Relaxed structures from a DFT study of these cases:
- the reaction Hf(hfac)3* + F* + Hhfac(g) → Hf(hfac)4* + HF(g) at a top Hf atom (originally bonded to 6 F) on amorphous HfF4
- the reaction Hf(hfac)4* → Hf vacancy + Hf(hfac)4(g) at a top Hf atom (originally bonded to 6 F) on amorphous HfF4
- the reaction Hf* + 4 F* → Hf vacancy + HfF4(g) at a top Hf atom (originally bonded to 6 F) on amorphous HfF4
- the reaction Hf* + 4 F* + 4 Hhfac(g) → Hf vacancy + Hf(hfac)4(g) + 4 HF(g) at a top Hf atom (originally bonded to 6 F) on amorphous HfF4
- a top Hf atom (originally bonded to 6 F) carrying 3 hfac (the surface has 3 F fewer) on amorphous HfF4
- a top Hf atom (originally bonded to 6 F) carrying 4 hfac (the surface has 4 F fewer) on amorphous HfF4

They can include metastable forms and reference structures, such as a clean host or a free molecule. Learned potentials proposed many of the starting structures, and made any amorphous part.

A slab (C20F104H4Hf21O8), relaxed in r2SCAN+rVV10 with the first 41 atoms held:
157
Lattice="11.8 0 0 0 11.8 0 0 0 30" pbc="T T F"
F 5.717 9.584 6
F 1.492 7.548 6.907
F 9.397 2.659 7.144
F 1.214 11.111 7.293
F 5.964 4.958 7.647
F 2.848 3.16 7.697
F 9.274 11.02 7.718
F 5.382 11.571 7.737
F 3.58 6.214 7.822
F 3.494 8.928 7.803
Hf 5.394 9.531 7.841
F 5.854 7.575 8.051
F 11.416 1.073 8.326
F 5.754 2.096 8.572
F 0.294 3.442 8.555
F 7.288 9.639 8.612
F 8.407 6.707 8.658
Hf 2.073 7.484 8.687
Hf 10.201 2.698 8.822
F 10.072 4.825 8.817
F 11.653 7.276 8.796
F 3.118 0.094 8.944
F 1.584 5.478 9.087
Hf 5.205 5.897 9.073
Hf 1.021 11.507 9.11
F 1.482 9.423 9.271
Hf 2.189 3.504 9.42
Hf 8.826 10.73 9.517
Hf 5.036 0.693 9.615
F 9.318 0.978 9.594
F 9.474 8.8 9.646
Hf 9.971 6.732 9.745
F 4.931 10.3 9.732
F 11.016 10.793 9.744
F 8.427 3.249 9.844
F 3.878 7.447 9.807
F 1.375 1.622 9.867
F 7.02 11.754 9.894
F 3.743 4.77 10.005
F 3.712 2.307 10.123
F 6.196 4.356 10.172
F 6.246 6.847 10.549
F 1.595 7.302 10.846
F 10.883 2.774 10.876
F 11.014 5.317 10.923
F 6.038 1.927 11.129
F 1.74 11.177 11.115
F 1.279 3.906 11.337
F 8.652 6.54 11.256
F 10.987 7.7 11.37
F 4.144 0.233 11.453
Hf 7.337 3.405 11.558
F 7.453 8.927 11.576
F 9.017 11.071 11.581
F 8.462 1.707 12.02
F 11.292 0.4 12.07
F 9.196 4.149 12.262
Hf 11.305 3.999 12.453
F 6.872 5.13 12.455
Hf 7.055 7.284 12.502
F 2.292 9.187 12.495
Hf 0.807 7.769 12.624
F 5.054 6.934 12.838
Hf 2.886 11.17 12.804
F 2.235 1.394 12.914
F 11.443 9.405 12.93
F 4.607 10.087 12.894
Hf 9.704 0.472 13.121
F 0.014 5.921 13.138
F 3.949 4.318 13.222
F 2.397 6.644 13.347
F 10.533 2.406 13.446
F 6.619 2.792 13.427
F 1.041 3.502 13.744
F 8.459 6.956 13.748
F 4.398 1.176 13.823
F 1.212 11.02 13.902
F 9.483 10.457 13.99
F 6.486 11.383 14.035
F 6.559 8.665 14.06
Hf 2.989 2.785 14.275
F 8.302 1.169 14.556
F 10.364 4.725 14.649
Hf 4.037 6.147 14.59
F 0.86 8.319 14.628
F 4.056 8.264 14.701
F 10.955 0.29 14.768
F 3.424 10.799 14.829
F 5.857 5.667 14.87
Hf 6.284 1.478 14.995
F 8.252 4.331 15.041
Hf 5.266 9.922 14.984
Hf 11.401 10.032 15.006
F 4.8 2.906 15.32
F 2.764 4.585 15.268
C 9.422 4.394 15.636
F 2.28 1.867 15.746
F 10.339 8.67 15.803
F 7.891 10.065 16.043
F 9.764 3.187 16.074
F 5.385 11.797 16.077
F 3.83 6.492 16.442
H 11.62 5.624 16.503
F 0.615 10.452 16.53
F 6.98 2.196 16.575
F 5.453 9.214 16.723
C 9.498 5.42 16.777
F 9.661 11.059 16.824
C 10.771 5.856 17.126
C 8.443 10.55 17.167
O 8.4 5.701 17.314
F 1.392 7.065 17.595
F 7.708 11.583 17.57
F 4.499 3.623 17.741
O 8.225 8.327 17.951
C 10.942 6.626 18.267
C 8.56 9.493 18.269
C 0.495 7.275 18.563
O 6.199 5.47 18.697
F 0.332 8.592 18.711
F 9.12 2.116 18.837
C 4.158 4.303 18.833
F 2.84 4.515 18.808
F 3.204 9.311 18.905
C 4.963 5.598 18.962
O 10.076 6.883 19.137
Hf 7.91 6.613 19.257
C 4.313 6.744 19.371
H 3.242 6.748 19.476
C 5.035 7.925 19.501
O 6.283 8.034 19.459
C 8.991 9.979 19.496
F 5.027 10.299 19.541
H 9.305 11.01 19.569
O 8.762 4.686 19.705
F 0.998 6.789 19.713
C 4.257 9.23 19.729
F 4.43 3.526 19.904
C 9.198 2.43 20.137
F 10.487 2.615 20.442
C 8.405 3.71 20.422
C 8.969 9.201 20.65
F 8.747 1.382 20.841
O 8.563 8.02 20.766
F 3.794 9.26 20.991
O 7.002 6.041 21.157
C 7.437 3.726 21.413
C 6.824 4.937 21.731
F 10.345 10.799 21.756
H 7.206 2.834 21.971
C 9.406 9.867 21.964
F 4.656 5.472 22.476
F 8.345 10.473 22.527
F 9.882 8.973 22.825
C 5.836 5.005 22.905
F 5.632 3.808 23.464
F 6.297 5.835 23.845
